Relaxed structures from a DFT study of these cases:
- solid Cu(C9H13N2)2 (C9H13N2 has SMILES C(=C1CCC[N-]1)C1=NCCC1); molecular crystal, 4 formula units per primitive cell
- gaseous Cu(C9H13N2)2 (C9H13N2 has SMILES C(=C1CCC[N-]1)C1=NCCC1); 4 formula units per primitive cell

They can include metastable forms, forms that only their symmetry keeps from distorting, and reference structures, such as a clean host or a free molecule. Many lattices were held, and may come from another functional.

The crystal (Cu(C9H13N2)2, net moment 4 μB), relaxed in rev-vdW-DF2 with the lattice free:
{"group": "C2/c", "cell": {"a": 19.156, "b": 9.863, "c": 19.315, "beta": 111.44}, "sites": [["C", "8f", 0.0294, 0.2975, 0.4311], ["C", "8f", 0.0301, 0.0569, 0.6226], ["C", "8f", 0.0348, 0.3657, 0.1156], ["C", "8f", 0.0828, 0.2388, 0.4066], ["C", "8f", 0.0862, 0.336, 0.8978], ["C", "8f", 0.0932, 0.4253, 0.0883], ["C", "8f", 0.0962, 0.0247, 0.1172], ["C", "8f", 0.1255, 0.4562, 0.2189], ["C", "8f", 0.1352, 0.1313, 0.7177], ["C", "8f", 0.1353, 0.4764, 0.6514], ["C", "8f", 0.1498, 0.1747, 0.3348], ["C", "8f", 0.1519, 0.1668, 0.4592], ["C", "8f", 0.1588, 0.2589, 0.8343], ["C", "8f", 0.1601, 0.4157, 0.928], ["C", "8f", 0.1637, 0.0626, 0.6628], ["C", "8f", 0.1794, 0.0879, 0.4057], ["C", "8f", 0.1831, 0.1949, 0.7825], ["C", "8f", 0.2127, 0.3264, 0.9039], ["Cu", "4e", 0, 0.196, 0.75], ["Cu", "4e", 0, 0.3143, 0.25], ["H", "8f", 0.0109, 0.1339, 0.5776], ["H", "8f", 0.0183, 0.0064, 0.381], ["H", "8f", 0.036, 0.4007, 0.8837], ["H", "8f", 0.0377, 0.2878, 0.49], ["H", "8f", 0.0685, 0.4731, 0.0331], ["H", "8f", 0.0836, 0.2596, 0.9391], ["H", "8f", 0.0914, 0.0429, 0.0593], ["H", "8f", 0.0988, 0.124, 0.1442], ["H", "8f", 0.1075, 0.3764, 0.6415], ["H", "8f", 0.1245, 0.4711, 0.7616], ["H", "8f", 0.1304, 0.3426, 0.0836], ["H", "8f", 0.1371, 0.1154, 0.2833], ["H", "8f", 0.139, 0.1026, 0.4996], ["H", "8f", 0.1526, 0.4846, 0.4003], ["H", "8f", 0.1531, 0.0132, 0.8943], ["H", "8f", 0.1711, 0.3826, 0.2455], ["H", "8f", 0.1769, 0.1406, 0.6282], ["H", "8f", 0.1795, 0.4328, 0.9884], ["H", "8f", 0.1913, 0.2539, 0.3355], ["H", "8f", 0.1931, 0.2435, 0.4915], ["H", "8f", 0.1946, 0.4615, 0.6589], ["H", "8f", 0.2154, 0.0045, 0.6912], ["H", "8f", 0.2397, 0.2469, 0.9454], ["H", "8f", 0.2407, 0.0742, 0.4262], ["H", "8f", 0.2422, 0.118, 0.1064], ["H", "8f", 0.2432, 0.1955, 0.7932], ["N", "8f", 0.0534, 0.3842, 0.1883], ["N", "8f", 0.0609, 0.1241, 0.6956], ["N", "8f", 0.0812, 0.2386, 0.3371], ["N", "8f", 0.0883, 0.2676, 0.8308]]}

A free molecule (18 C, 1 Cu, 26 H and 4 N atoms, net moment 1 μB), relaxed in rev-vdW-DF2:
49
pbc="F F F"
H -3.398 2.726 -0.637
H 3.398 -2.726 0.637
H -3.783 1.539 -2.954
H -2.291 2.369 -3.447
H -2.856 3.785 1.709
H -3.473 2.254 2.366
H 1.717 -4.385 1.795
H 1.693 -3.192 3.112
H 4.921 -0.939 -0.55
H 4.071 -1.431 -2.031
H -0.017 0.518 -3.4
H -0.534 -1.111 -2.899
H -1.258 0.505 3.161
H 0.311 1.289 2.857
H -1.763 -2.054 1.611
H -0.737 -1.556 2.977
H 1.985 1.876 -1.569
H 2.012 0.534 -2.738
H -2.029 0.31 -4.756
H -2.85 -0.65 -3.496
H -0.706 3.502 2.829
H -1.748 2.719 4.048
H -0.628 -3.972 3.266
H -0.702 -4.244 1.504
H 4.258 1.392 -0.837
H 4.406 0.942 -2.557
C -2.557 2.05 -0.479
C 2.557 -2.05 0.479
C -2.092 1.317 -1.58
C -2.012 1.975 0.81
C 1.368 -2.315 1.174
C 2.736 -0.977 -0.404
N -1.085 0.448 -1.566
N -0.986 1.213 1.178
N 0.247 -1.603 1.096
N 1.824 -0.058 -0.708
C -2.687 1.452 -2.971
C -2.567 2.761 1.986
C 1.223 -3.469 2.15
C 4.03 -0.744 -1.165
C -0.841 -0.054 -2.927
C -0.764 1.341 2.626
C -0.75 -2.139 2.034
C 2.355 0.852 -1.733
C -2.161 0.193 -3.671
C -1.418 2.679 3
C -0.301 -3.585 2.291
C 3.88 0.714 -1.619
Cu 0 0 0
